Relaxed crystal structures

MgSn2F6 (Fm-3m), relaxed in r2SCAN+rVV10:
{"group": "Fm-3m", "cell": {"a": 7.712}, "sites": [["Sn", "8c", 0.25, 0.25, 0.25], ["Mg", "4a", 0, 0, 0], ["F", "24e", 0.2476, 0, 0]]}
